Relaxed structures from a DFT study of the etch step (*Ge)2GeBr2 → the surface without it + GeBr2(g) (GeBr2 leaving; once the site has reacted with 1 Br2) on Ge(100)-(2×1), with one Br on each dimer atom

They can include metastable forms, forms that only their symmetry keeps from distorting, and reference structures, such as a clean host or a free molecule. Many lattices were held, and may come from another functional. Learned potentials proposed many of the starting structures, and made any amorphous part.

A slab (8 Br, 55 Ge and 16 H atoms), relaxed in r2SCAN+rVV10 with the first 32 atoms held:
79
Lattice="11.3135 0 0 0 11.3135 0 0 0 25" pbc="T T F"
H 3.68 0.85 6.01
H 9.33 0.85 6
H 4.81 1.98 6.01
H 10.47 1.98 6
H 0.85 3.67 6
H 6.51 3.68 6.01
H 1.98 4.81 6
H 7.64 4.81 6.01
H 3.67 6.5 6
H 9.33 6.51 6.01
H 4.81 7.64 6
H 10.46 7.64 6.01
H 0.85 9.33 6.01
H 6.5 9.33 6
H 1.98 10.46 6.01
H 7.64 10.47 6
Ge 2.83 0 6.94
Ge 8.49 0 6.94
Ge 0 2.83 6.94
Ge 5.66 2.83 6.94
Ge 2.83 5.66 6.94
Ge 8.49 5.66 6.94
Ge 0 8.49 6.94
Ge 5.66 8.49 6.94
Ge 1.41 1.41 8.35
Ge 7.07 1.41 8.35
Ge 4.24 4.24 8.35
Ge 9.9 4.24 8.35
Ge 1.41 7.07 8.35
Ge 7.07 7.07 8.35
Ge 4.24 9.9 8.35
Ge 9.9 9.9 8.35
Ge 8.529 2.78 9.746
Ge 11.295 0.015 9.766
Ge 2.813 2.843 9.754
Ge 0.007 5.637 9.79
Ge 5.622 5.688 9.753
Ge 2.815 8.494 9.756
Ge 8.467 8.496 9.755
Ge 5.673 11.304 9.79
Ge 7.09 4.225 11.027
Ge 4.244 1.452 11.141
Ge 9.862 7.07 11.144
Ge 1.396 9.917 11.143
Ge 1.433 4.215 11.25
Ge 4.207 7.109 11.216
Ge 9.918 1.394 11.264
Ge 7.098 9.88 11.25
Ge 2.822 0.039 12.519
Ge 5.694 2.917 12.492
Ge 8.396 5.62 12.494
Ge 11.273 8.493 12.522
Ge 0.044 2.789 12.723
Ge 2.858 5.644 12.682
Ge 5.672 8.453 12.684
Ge 8.524 11.267 12.725
Ge 7.009 1.448 13.951
Ge 9.863 4.3 13.952
Ge 4.62 4.526 14.031
Ge 6.783 6.688 14.033
Ge 1.335 7.083 13.985
Ge 4.229 9.976 13.983
Ge 1.551 1.4 14.147
Ge 9.913 9.762 14.151
Ge 2.423 8.89 15.202
Ge 5.163 0.561 15.269
Ge 3.543 2.53 15.284
Ge 8.37 2.94 15.306
Ge 10.75 6.148 15.268
Ge 8.78 7.767 15.283
Ge 0.644 10.671 15.401
Br 9.657 1.653 16.728
Br 7.051 4.258 16.718
Br 3.238 8.086 17.219
Br 5.802 0.045 17.426
Br 11.266 5.509 17.425
Br 2.979 2.925 17.49
Br 8.385 8.317 17.492
Br 0.554 10.758 17.724
